Relaxed crystal structures

Hf6N5H (C2/m), no spin, relaxed in r2SCAN:
{"group": "C2/m", "cell": {"a": 5.543, "b": 9.596, "c": 5.542, "beta": 109.75}, "sites": [["Hf", "4i", 0.2472, 0, 0.7502], ["Hf", "8j", 0.2491, 0.1689, 0.2492], ["N", "2a", 0, 0, 0], ["N", "4g", 0, 0.3316, 0], ["N", "4h", 0, 0.1646, 0.5], ["H", "2d", 0, 0.5, 0.5]]}
